Relaxed crystal structures

Fe3Sn (R-3m), relaxed in r2SCAN:
{"group": "R-3m", "cell": {"a": 5.467, "c": 19.612}, "sites": [["Sn", "3a", 0, 0, 0], ["Sn", "6c", 0, 0, 0.2184], ["Fe", "9e", 0.5, 0, 0], ["Fe", "18h", 0.4825, 0.5175, 0.2237]]}

Fe9Sn5 (P-6m2), relaxed in r2SCAN:
{"group": "P-6m2", "cell": {"a": 5.378, "c": 8.851}, "sites": [["Fe", "3k", 0.8482, 0.1518, 0.5], ["Fe", "6n", 0.1592, 0.8408, 0.2555], ["Sn", "1d", "1/3", "2/3", 0.5], ["Sn", "2i", "2/3", "1/3", 0.242], ["Sn", "1a", 0, 0, 0], ["Sn", "1c", "1/3", "2/3", 0]]}

Fe9Sn7 (R-3m), relaxed in r2SCAN:
{"group": "R-3m", "cell": {"a": 5.328, "c": 33.6}, "sites": [["Fe", "9e", 0.5, 0, 0], ["Fe", "18h", 0.4934, 0.5066, 0.135], ["Sn", "3a", 0, 0, 0], ["Sn", "6c", 0, 0, 0.1296], ["Sn", "6c", 0, 0, 0.3995], ["Sn", "6c", 0, 0, 0.2653]]}

Fe5Sn3 (P63/mcm), relaxed in r2SCAN:
{"group": "P6_3/mcm", "cell": {"a": 7.906, "c": 4.92}, "sites": [["Fe", "4d", "1/3", "2/3", 0], ["Fe", "6g", 0.1741, 0, 0.25], ["Sn", "6g", 0.6065, 0, 0.25]]}

Fe3Sn (R-3m), relaxed in r2SCAN:
{"group": "R-3m", "cell": {"a": 5.452, "c": 26.201}, "sites": [["Sn", "6c", 0, 0, 0.1275], ["Sn", "6c", 0, 0, 0.2894], ["Fe", "18h", 0.4823, 0.5177, 0.124], ["Fe", "18h", 0.5009, 0.4991, 0.2924]]}
